Relaxed surfaces of Ta3In2C2 (P63/mmc)

Miller indices refer to the conventional cell with roughly a = 3.1 Å, c = 25.3 Å. A slab's termination, or an adsorbate's site, needn't be the most stable one. Unless it was free, the lattice is the bulk crystal's, which may come from another functional.

A (0001) slab with CO added as an adsorbate (C17In16OTa24), relaxed in r2SCAN with the first 28 atoms held:
58
Lattice="6.3193 0 0 -3.1597 5.4727 0 0 0 37.298" pbc="T T F"
In 0 0 6.106
In 3.16 0 6.106
In -1.58 2.736 6.106
In 1.58 2.736 6.106
Ta 0 1.824 8.586
Ta 3.16 1.824 8.586
Ta -1.58 4.561 8.586
Ta 1.58 4.561 8.586
C 1.58 0.912 9.777
C 4.739 0.912 9.777
C 0 3.648 9.777
C 3.16 3.648 9.777
Ta 0 0 11.096
Ta 3.16 0 11.096
Ta -1.58 2.736 11.096
Ta 1.58 2.736 11.096
C 0 1.824 12.395
C 3.16 1.824 12.395
C -1.58 4.561 12.395
C 1.58 4.561 12.395
Ta 1.58 0.912 13.589
Ta 4.739 0.912 13.589
Ta 0 3.648 13.589
Ta 3.16 3.648 13.589
In 0 0 15.988
In 3.16 0 15.988
In -1.58 2.736 15.988
In 1.58 2.736 15.988
In 0 0 18.811
In 3.16 0 18.81
In -1.579 2.735 18.811
In 1.58 2.735 18.81
Ta 1.581 0.914 21.212
Ta 4.742 0.912 21.211
Ta 0.003 3.647 21.212
Ta 3.158 3.647 21.214
C 0.001 1.823 22.393
C 3.161 1.824 22.395
C -1.578 4.56 22.382
C 1.581 4.56 22.395
Ta -0.001 0.001 23.702
Ta 3.166 0.003 23.696
Ta -1.578 2.733 23.702
Ta 1.578 2.734 23.712
C 1.586 0.919 25.021
C 4.738 0.91 25.014
C 0.01 3.649 25.022
C 3.149 3.641 25.013
Ta -0.008 1.818 26.214
Ta 3.168 1.827 26.203
Ta -1.582 4.558 26.162
Ta 1.587 4.565 26.203
In 1.528 2.706 28.65
In -0.072 5.431 28.604
In -1.584 2.789 28.69
In -3.115 5.442 28.69
C 5.287 1.226 30.452
O 5.269 1.217 31.611

A (0001) slab with CO added as an adsorbate (C17In16OTa24), relaxed in r2SCAN with the first 28 atoms held:
58
Lattice="6.3193 0 0 -3.1597 5.4727 0 0 0 37.298" pbc="T T F"
In 0 0 6.106
In 3.16 0 6.106
In -1.58 2.736 6.106
In 1.58 2.736 6.106
Ta 0 1.824 8.586
Ta 3.16 1.824 8.586
Ta -1.58 4.561 8.586
Ta 1.58 4.561 8.586
C 1.58 0.912 9.777
C 4.739 0.912 9.777
C 0 3.648 9.777
C 3.16 3.648 9.777
Ta 0 0 11.096
Ta 3.16 0 11.096
Ta -1.58 2.736 11.096
Ta 1.58 2.736 11.096
C 0 1.824 12.395
C 3.16 1.824 12.395
C -1.58 4.561 12.395
C 1.58 4.561 12.395
Ta 1.58 0.912 13.589
Ta 4.739 0.912 13.589
Ta 0 3.648 13.589
Ta 3.16 3.648 13.589
In 0 0 15.988
In 3.16 0 15.988
In -1.58 2.736 15.988
In 1.58 2.736 15.988
In -1.578 2.736 18.809
In 1.581 2.736 18.809
In -3.158 5.472 18.809
In 0.001 5.472 18.809
Ta 1.582 0.911 21.212
Ta 4.741 0.911 21.212
Ta 0.002 3.648 21.211
Ta 3.161 3.648 21.212
C 0.002 1.823 22.397
C 3.162 1.823 22.397
C -1.578 4.559 22.398
C 1.581 4.559 22.397
Ta -1.578 2.736 23.7
Ta 1.582 2.735 23.698
Ta -3.158 5.472 23.699
Ta 0.002 5.471 23.7
C 1.582 0.911 25.02
C 4.741 0.911 25.021
C 0.002 3.648 25.02
C 3.162 3.647 25.02
Ta 0.003 1.824 26.206
Ta 3.162 1.823 26.205
Ta -1.578 4.56 26.209
Ta 1.581 4.558 26.206
In 6.318 0.001 28.679
In -1.575 2.733 28.688
In 1.583 2.735 28.695
In 0.005 5.471 28.688
C 6.143 0.102 32.435
O 5.264 0.609 32.925
